Relaxed structures from a DFT study of Co on Ge's site at the 30° Shockley partial in Ge (Fd-3m)

They can include metastable forms and reference structures, such as a clean host or a free molecule. Learned potentials proposed many of the starting structures, and made any amorphous part.

The defect in the dipole's cell (CoGe575, net moment 1 μB), relaxed in r2SCAN:
576
Lattice="21.4749 -19.7064 0.976 20.3655 19.7064 -0.8394 0 0 16.0607" pbc="T T T"
Ge 12.511 9.426 -0.332
Ge 28.773 10.248 -0.288
Ge 17.224 6.145 -0.162
Ge 26.497 6.956 -0.197
Ge 19.524 9.417 -0.151
Ge 26.473 9.408 -0.204
Ge 14.851 10.237 -0.213
Ge 14.876 12.707 -0.19
Ge 21.945 2.859 -0.052
Ge 17.28 3.686 -0.092
Ge 24.249 3.681 -0.083
Ge 24.19 6.135 -0.139
Ge 19.546 6.958 -0.135
Ge 21.845 10.233 -0.149
Ge 21.851 12.693 -0.119
Ge 17.216 13.517 -0.126
Ge 24.167 13.512 -0.148
Ge 24.204 15.97 -0.079
Ge 17.277 15.98 -0.047
Ge 19.617 16.808 -0.026
Ge 19.752 -0.416 0.09
Ge 15.2 0.405 0.076
Ge 22.053 0.403 0.067
Ge 19.893 -2.872 0.197
Ge 12.935 -0.429 0.155
Ge 12.971 -2.902 0.288
Ge 26.888 -2.866 0.277
Ge 29.332 -6.945 0.438
Ge 10.748 -6.304 0.457
Ge 10.741 -3.897 0.457
Ge 31.673 -3.618 0.496
Ge 8.411 -7.026 0.579
Ge 31.669 -6.104 0.555
Ge 6.141 -2.896 0.698
Ge 34.035 -2.847 0.891
Ge 6.202 -0.41 0.874
Ge 3.946 0.43 0.972
Ge 41.284 -0.425 1.103
Ge 38.994 0.414 1.16
Ge 4.23 2.888 1.201
Ge 34.242 -0.392 1.333
Ge 6.599 3.69 1.281
Ge 6.646 6.157 1.371
Ge 34.552 3.759 1.483
Ge 34.58 6.198 1.531
Ge 8.995 6.942 1.584
Ge 32.247 2.981 1.693
Ge 29.958 6.994 1.655
Ge 29.944 9.437 1.685
Ge 11.348 10.264 1.653
Ge 9.599 -0.654 1.794
Ge 11.434 2.811 1.755
Ge 13.754 3.671 1.835
Ge 27.722 3.664 1.824
Ge 13.71 6.138 1.751
Ge 27.671 6.128 1.788
Ge 16.04 6.958 1.83
Ge 16.027 9.423 1.808
Ge 25.314 10.224 1.813
Ge 25.313 12.676 1.84
Ge 18.459 2.862 1.941
Ge 25.419 2.86 1.927
Ge 20.772 3.679 1.944
Ge 20.713 6.137 1.883
Ge 23.027 6.953 1.868
Ge 23.001 9.409 1.855
Ge 18.356 10.237 1.854
Ge 18.372 12.699 1.885
Ge 20.699 13.517 1.899
Ge 30.051 -0.404 1.982
Ge 25.536 0.406 2.043
Ge 20.751 15.977 1.974
Ge 23.073 16.807 1.952
Ge 16.288 -0.419 2.137
Ge 23.244 -0.42 2.074
Ge 11.749 0.383 2.135
Ge 18.589 0.407 2.095
Ge 18.757 -16.819 2.186
Ge 21.08 -15.987 2.167
Ge 21.136 -13.528 2.246
Ge 21.071 -3.691 2.215
Ge 16.423 -2.877 2.229
Ge 23.384 -2.874 2.222
Ge 16.521 -12.692 2.301
Ge 23.462 -12.708 2.264
Ge 16.525 -10.241 2.33
Ge 23.481 -10.246 2.299
Ge 18.836 -9.421 2.293
Ge 25.81 -9.431 2.349
Ge 18.815 -6.966 2.282
Ge 25.801 -6.967 2.331
Ge 14.173 -6.169 2.346
Ge 21.128 -6.148 2.273
Ge 14.13 -3.713 2.293
Ge 28.09 -3.678 2.33
Ge 32.209 0.625 2.34
Ge 11.896 -9.469 2.45
Ge 28.129 -6.143 2.416
Ge 9.582 -3.011 2.432
Ge 30.413 -2.818 2.421
Ge 30.492 -10.278 2.518
Ge 11.882 -7.028 2.476
Ge 32.845 -6.959 2.591
Ge 7.255 -6.219 2.606
Ge 7.276 -3.78 2.651
Ge 35.192 -6.168 2.787
Ge 7.576 0.376 2.8
Ge 35.241 -3.7 2.874
Ge 37.607 -2.898 2.947
Ge 2.829 -0.426 2.97
Ge 0.543 0.417 3.03
Ge 37.883 -0.438 3.163
Ge 35.622 0.396 3.255
Ge 7.799 2.824 3.271
Ge 35.692 2.881 3.437
Ge 10.174 6.082 3.629
Ge 33.427 7.006 3.559
Ge 10.17 3.584 3.688
Ge 31.096 3.873 3.671
Ge 31.091 6.281 3.679
Ge 12.51 6.937 3.732
Ge 12.514 9.421 3.69
Ge 28.79 10.231 3.723
Ge 28.866 2.877 3.847
Ge 26.51 6.954 3.806
Ge 26.48 9.409 3.804
Ge 14.851 10.239 3.805
Ge 14.872 12.711 3.834
Ge 14.949 2.856 3.888
Ge 17.272 3.678 3.927
Ge 24.255 3.682 3.931
Ge 17.217 6.14 3.856
Ge 24.2 6.137 3.873
Ge 19.54 6.955 3.882
Ge 19.523 9.416 3.864
Ge 21.844 10.234 3.865
Ge 21.857 12.694 3.894
Ge 17.212 13.517 3.897
Ge 24.176 13.515 3.864
Ge 24.224 15.974 3.93
Ge 28.906 0.406 3.991
Ge 21.951 2.861 3.961
Ge 17.268 15.98 3.981
Ge 19.604 16.807 3.997
Ge 19.791 -0.414 4.096
Ge 26.638 -0.417 4.093
Ge 15.078 0.402 4.127
Ge 22.086 0.405 4.076
Ge 22.216 -16.817 4.168
Ge 17.628 -15.983 4.218
Ge 24.556 -15.986 4.193
Ge 17.597 -3.695 4.237
Ge 19.9 -2.871 4.212
Ge 12.768 -0.455 4.234
Ge 17.669 -13.525 4.29
Ge 24.618 -13.525 4.275
Ge 19.984 -12.703 4.263
Ge 26.958 -12.713 4.344
Ge 19.994 -10.243 4.297
Ge 15.367 -9.425 4.348
Ge 22.314 -9.426 4.303
Ge 15.347 -6.974 4.342
Ge 22.295 -6.967 4.291
Ge 17.652 -6.151 4.291
Ge 24.617 -6.153 4.322
Ge 24.564 -3.695 4.255
Ge 12.973 -2.904 4.31
Ge 26.879 -2.865 4.298
Ge 13.068 -10.269 4.427
Ge 26.986 -10.243 4.371
Ge 29.325 -9.43 4.497
Ge 29.334 -6.946 4.45
Ge 10.701 -6.177 4.481
Ge 10.684 -3.712 4.489
Ge 31.683 -3.601 4.493
Ge 8.407 -7.026 4.594
Ge 31.673 -6.095 4.553
Ge 6.184 -2.926 4.704
Ge 6.398 -0.458 4.821
Ge 34.075 -2.86 4.878
Ge 4.095 0.408 4.937
Ge 32.301 0.63 4.911
Ge 34.443 -0.423 5.241
Ge 41.227 -0.426 5.162
Ge 38.942 0.415 5.232
Ge 4.252 2.877 5.205
Ge 6.614 3.68 5.277
Ge 6.655 6.151 5.376
Ge 34.582 3.773 5.465
Ge 34.591 6.21 5.542
Ge 32.287 2.984 5.582
Ge 9.001 6.942 5.595
Ge 29.953 7.015 5.725
Ge 29.943 9.452 5.728
Ge 11.344 10.275 5.666
Ge 11.402 2.793 5.786
Ge 13.699 6.127 5.774
Ge 27.661 6.154 5.816
Ge 16.032 6.95 5.847
Ge 16.025 9.416 5.823
Ge 25.314 10.221 5.824
Ge 30.261 -0.368 5.924
Ge 25.414 2.866 5.949
Ge 13.736 3.653 5.858
Ge 27.707 3.701 5.853
Ge 20.716 6.137 5.895
Ge 23.03 6.953 5.88
Ge 23.001 9.408 5.868
Ge 18.356 10.231 5.869
Ge 18.377 12.694 5.898
Ge 25.308 12.672 5.858
Ge 20.704 13.515 5.911
Ge 18.465 2.863 5.954
Ge 20.776 3.68 5.957
Ge 20.76 15.976 5.983
Ge 23.085 16.807 5.96
Ge 16.329 -0.42 6.107
Ge 23.224 -0.418 6.116
Ge 18.62 0.409 6.085
Ge 25.513 0.41 6.094
Ge 18.751 -16.817 6.211
Ge 21.076 -15.983 6.19
Ge 21.071 -3.689 6.234
Ge 16.43 -2.877 6.237
Ge 23.382 -2.872 6.243
Ge 21.134 -13.524 6.265
Ge 16.53 -12.685 6.311
Ge 23.46 -12.7 6.283
Ge 16.529 -10.234 6.346
Ge 23.483 -10.238 6.315
Ge 18.839 -9.418 6.31
Ge 18.815 -6.963 6.302
Ge 25.81 -6.956 6.345
Ge 21.128 -6.146 6.292
Ge 14.137 -3.714 6.314
Ge 28.105 -3.657 6.345
Ge 11.574 0.357 6.259
Ge 11.898 -9.466 6.439
Ge 25.814 -9.422 6.366
Ge 11.888 -7.028 6.44
Ge 14.181 -6.169 6.355
Ge 28.142 -6.129 6.427
Ge 30.44 -2.799 6.419
Ge 30.492 -10.278 6.533
Ge 32.834 -6.944 6.607
Ge 7.248 -6.227 6.627
Ge 9.549 -3.001 6.58
Ge 7.254 -3.789 6.7
Ge 35.181 -6.16 6.81
Ge 35.222 -3.69 6.906
Ge 2.896 -0.424 6.931
Ge 7.39 0.414 6.925
Ge 37.583 -2.888 6.971
Ge 0.609 0.418 7.003
Ge 37.75 -0.417 7.224
Ge 9.527 -0.648 7.256
Ge 35.453 0.448 7.332
Ge 7.762 2.848 7.306
Ge 35.654 2.916 7.462
Ge 10.164 6.088 7.648
Ge 33.433 7.011 7.573
Ge 10.152 3.593 7.711
Ge 31.156 3.706 7.669
Ge 31.138 6.165 7.683
Ge 12.502 6.945 7.75
Ge 12.509 9.432 7.705
Ge 28.774 10.25 7.743
Ge 26.495 6.967 7.828
Ge 26.472 9.415 7.822
Ge 14.851 10.237 7.818
Ge 14.875 12.707 7.844
Ge 29.071 0.446 7.946
Ge 14.964 2.854 7.9
Ge 28.868 2.893 7.855
Ge 17.28 3.686 7.94
Ge 24.249 3.684 7.95
Ge 17.224 6.145 7.87
Ge 24.191 6.139 7.891
Ge 19.547 6.957 7.896
Ge 19.525 9.417 7.88
Ge 21.846 10.233 7.882
Ge 21.852 12.692 7.912
Ge 17.216 13.517 7.906
Ge 24.168 13.51 7.882
Ge 21.946 2.86 7.979
Ge 17.277 15.98 7.985
Ge 24.204 15.969 7.951
Ge 19.617 16.808 8.005
Ge 19.761 -0.414 8.129
Ge 26.767 -0.404 8.07
Ge 15.199 0.405 8.109
Ge 22.065 0.405 8.112
Ge 22.233 -16.816 8.176
Ge 17.612 -15.982 8.238
Ge 24.571 -15.987 8.197
Ge 19.898 -2.87 8.231
Ge 12.934 -0.43 8.187
Ge 17.663 -13.523 8.308
Ge 24.626 -13.525 8.284
Ge 19.981 -12.702 8.281
Ge 19.998 -10.242 8.314
Ge 22.318 -9.421 8.32
Ge 22.305 -6.961 8.306
Ge 17.645 -6.147 8.309
Ge 24.628 -6.143 8.337
Ge 17.593 -3.69 8.255
Ge 24.578 -3.682 8.27
Ge 12.971 -2.902 8.319
Ge 26.901 -2.856 8.317
Ge 26.966 -12.718 8.354
Ge 13.053 -10.247 8.443
Ge 26.989 -10.245 8.385
Ge 15.364 -9.428 8.365
Ge 15.338 -6.976 8.361
Ge 29.325 -9.425 8.511
Ge 29.33 -6.94 8.469
Ge 10.748 -6.304 8.488
Ge 10.741 -3.896 8.488
Ge 31.662 -3.578 8.524
Ge 8.411 -7.025 8.61
Ge 31.663 -6.076 8.574
Ge 6.141 -2.897 8.729
Ge 34.041 -2.833 8.908
Ge 6.201 -0.41 8.905
Ge 3.944 0.43 9.004
Ge 41.291 -0.425 9.137
Ge 39.004 0.415 9.197
Ge 4.23 2.888 9.233
Ge 34.276 -0.383 9.339
Ge 6.6 3.691 9.313
Ge 6.647 6.16 9.402
Ge 34.562 3.771 9.512
Ge 34.588 6.209 9.562
Ge 8.995 6.947 9.615
Ge 32.257 3.009 9.723
Ge 29.963 7.006 9.696
Ge 29.947 9.445 9.72
Ge 11.34 10.287 9.684
Ge 9.597 -0.654 9.824
Ge 11.433 2.811 9.786
Ge 13.71 6.139 9.781
Ge 27.667 6.165 9.821
Ge 16.027 9.425 9.84
Ge 25.315 10.223 9.845
Ge 13.753 3.672 9.866
Ge 27.709 3.718 9.863
Ge 20.714 6.137 9.913
Ge 16.039 6.959 9.861
Ge 23.028 6.953 9.901
Ge 23.003 9.408 9.885
Ge 18.356 10.237 9.884
Ge 18.372 12.7 9.916
Ge 25.314 12.675 9.871
Ge 20.699 13.517 9.93
Ge 18.461 2.863 9.972
Ge 25.425 2.868 9.956
Ge 20.774 3.679 9.976
Ge 20.75 15.977 10.006
Ge 23.073 16.806 9.983
Ge 23.289 -0.41 10.113
Ge 30.08 -0.353 10.055
Ge 18.59 0.407 10.128
Ge 25.603 0.415 10.087
Ge 18.762 -16.817 10.217
Ge 21.084 -15.985 10.198
Ge 21.083 -3.683 10.249
Ge 16.289 -0.419 10.169
Ge 11.746 0.383 10.166
Ge 21.139 -13.525 10.278
Ge 16.528 -12.685 10.332
Ge 23.465 -12.704 10.295
Ge 23.485 -10.241 10.33
Ge 18.842 -9.415 10.324
Ge 18.822 -6.959 10.313
Ge 21.136 -6.14 10.305
Ge 14.131 -3.711 10.324
Ge 16.424 -2.876 10.26
Ge 23.4 -2.865 10.26
Ge 32.257 0.648 10.311
Ge 16.53 -10.234 10.361
Ge 25.813 -9.423 10.38
Ge 25.808 -6.958 10.363
Ge 14.175 -6.166 10.377
Ge 28.135 -6.129 10.449
Ge 28.101 -3.66 10.373
Ge 30.491 -10.271 10.55
Ge 11.899 -9.462 10.483
Ge 11.884 -7.023 10.508
Ge 9.581 -3.012 10.463
Ge 30.415 -2.78 10.463
Ge 32.831 -6.924 10.626
Ge 7.255 -6.22 10.638
Ge 7.276 -3.78 10.682
Ge 35.187 -6.159 10.816
Ge 7.575 0.376 10.831
Ge 35.23 -3.694 10.905
Ge 37.601 -2.896 10.976
Ge 2.828 -0.427 11.004
Ge 0.543 0.417 11.066
Ge 37.885 -0.439 11.197
Ge 35.621 0.395 11.288
Ge 7.799 2.825 11.302
Ge 35.692 2.877 11.465
Ge 33.434 7.011 11.591
Ge 10.17 3.586 11.718
Ge 31.104 3.879 11.712
Ge 10.174 6.084 11.658
Ge 31.103 6.284 11.715
Ge 12.511 9.429 11.715
Ge 12.508 6.942 11.76
Ge 26.51 6.96 11.848
Ge 26.48 9.412 11.841
Ge 14.849 10.244 11.835
Ge 28.79 10.232 11.758
Ge 14.95 2.855 11.918
Ge 28.862 2.92 11.86
Ge 17.217 6.14 11.886
Ge 24.202 6.136 11.904
Ge 19.541 6.955 11.912
Ge 19.524 9.416 11.894
Ge 21.845 10.234 11.896
Ge 14.867 12.717 11.864
Ge 21.858 12.694 11.925
Ge 17.208 13.519 11.927
Ge 24.177 13.513 11.896
Ge 21.956 2.862 11.992
Ge 17.273 3.679 11.957
Ge 24.261 3.68 11.965
Ge 17.262 15.982 12.011
Ge 24.224 15.973 11.961
Ge 19.6 16.807 12.028
Ge 19.801 -0.413 12.123
Ge 26.753 -0.376 12.15
Ge 22.101 0.407 12.103
Ge 29.054 0.486 12.134
Ge 22.217 -16.816 12.2
Ge 17.628 -15.983 12.247
Ge 24.557 -15.985 12.224
Ge 19.903 -2.869 12.242
Ge 15.075 0.402 12.156
Ge 17.67 -13.525 12.321
Ge 24.62 -13.522 12.306
Ge 19.986 -12.7 12.294
Ge 19.998 -10.239 12.328
Ge 22.319 -9.418 12.334
Ge 22.306 -6.957 12.323
Ge 17.655 -6.149 12.321
Ge 17.599 -3.694 12.267
Ge 24.593 -3.673 12.292
Ge 12.972 -2.904 12.34
Ge 12.767 -0.455 12.264
Ge 26.959 -12.709 12.375
Ge 26.988 -10.237 12.402
Ge 15.37 -9.422 12.379
Ge 15.349 -6.972 12.373
Ge 24.631 -6.136 12.356
Ge 26.916 -2.832 12.352
Ge 13.072 -10.264 12.459
Ge 29.326 -9.42 12.529
Ge 29.337 -6.933 12.486
Ge 10.701 -6.176 12.512
Ge 10.684 -3.712 12.521
Ge 8.407 -7.026 12.627
Ge 31.662 -6.048 12.596
Ge 31.652 -3.531 12.579
Ge 6.184 -2.926 12.735
Ge 34.068 -2.846 12.909
Ge 6.398 -0.459 12.852
Ge 32.185 0.52 12.852
Ge 4.096 0.408 12.968
Ge 41.22 -0.426 13.196
Ge 4.253 2.878 13.235
Ge 34.397 -0.406 13.254
Ge 38.93 0.414 13.269
Ge 6.614 3.681 13.307
Ge 6.656 6.152 13.405
Ge 34.554 3.738 13.489
Ge 32.265 2.891 13.6
Ge 34.579 6.184 13.571
Ge 9.001 6.943 13.624
Ge 11.343 10.278 13.693
Ge 11.402 2.794 13.815
Ge 13.699 6.127 13.8
Ge 29.956 7.006 13.76
Ge 29.944 9.445 13.761
Ge 13.736 3.654 13.885
Ge 27.718 3.69 13.894
Ge 20.717 6.137 13.925
Ge 27.664 6.146 13.855
Ge 16.032 6.951 13.876
Ge 23.03 6.952 13.911
Ge 16.024 9.418 13.852
Ge 23.001 9.407 13.899
Ge 18.356 10.232 13.898
Ge 25.313 10.22 13.86
Ge 18.376 12.695 13.927
Ge 25.308 12.671 13.891
Ge 20.703 13.515 13.941
Co 30.285 -0.358 13.953
Ge 18.465 2.863 13.983
Ge 25.422 2.861 13.981
Ge 20.777 3.68 13.987
Ge 20.759 15.976 14.013
Ge 23.084 16.807 13.989
Ge 16.327 -0.42 14.133
Ge 23.239 -0.416 14.141
Ge 18.618 0.408 14.108
Ge 25.535 0.404 14.123
Ge 18.748 -16.818 14.242
Ge 21.074 -15.983 14.221
Ge 21.134 -13.522 14.296
Ge 16.52 -12.699 14.342
Ge 23.462 -12.696 14.313
Ge 23.488 -10.231 14.346
Ge 18.835 -9.423 14.341
Ge 18.813 -6.966 14.332
Ge 21.127 -6.147 14.322
Ge 14.137 -3.714 14.344
Ge 21.072 -3.69 14.263
Ge 16.429 -2.877 14.265
Ge 23.384 -2.871 14.271
Ge 11.574 0.357 14.289
Ge 16.523 -10.245 14.376
Ge 25.821 -9.41 14.397
Ge 25.824 -6.939 14.378
Ge 14.18 -6.17 14.385
Ge 28.172 -3.611 14.388
Ge 11.897 -9.468 14.47
Ge 11.887 -7.03 14.471
Ge 28.158 -6.097 14.463
Ge 30.493 -10.276 14.562
Ge 32.83 -6.939 14.633
Ge 9.549 -3 14.611
Ge 30.492 -2.633 14.555
Ge 7.248 -6.226 14.659
Ge 7.254 -3.788 14.731
Ge 35.176 -6.154 14.842
Ge 35.215 -3.683 14.935
Ge 37.576 -2.888 15.003
Ge 2.896 -0.424 14.961
Ge 0.607 0.417 15.033
Ge 7.391 0.414 14.955
Ge 9.528 -0.647 15.287
Ge 37.718 -0.417 15.255
Ge 7.763 2.848 15.335
Ge 35.405 0.443 15.362
Ge 35.641 2.907 15.491
Ge 33.423 6.992 15.601
Ge 10.152 3.592 15.74
Ge 31.141 3.652 15.685
Ge 10.165 6.087 15.677
Ge 31.133 6.126 15.712
Ge 12.504 6.941 15.776
Ge 29.072 0.297 15.86
Ge 28.87 2.788 15.872
Ge 14.964 2.855 15.929
Ge 26.744 -0.413 16.129
Ge 22.231 -16.817 16.206
Ge 24.569 -15.988 16.227
Ge 17.602 -15.988 16.268
Ge 17.658 -13.529 16.338
Ge 24.625 -13.526 16.313
Ge 19.976 -12.706 16.311
Ge 19.994 -10.246 16.343
Ge 22.314 -9.426 16.349
Ge 22.3 -6.967 16.335
Ge 17.641 -6.152 16.338
Ge 17.589 -3.694 16.284
Ge 24.571 -3.693 16.297
Ge 26.965 -12.72 16.383
Ge 26.988 -10.247 16.414
Ge 15.358 -9.437 16.394
Ge 15.334 -6.982 16.39
Ge 24.621 -6.15 16.366
Ge 13.048 -10.262 16.473
Ge 29.324 -9.43 16.541
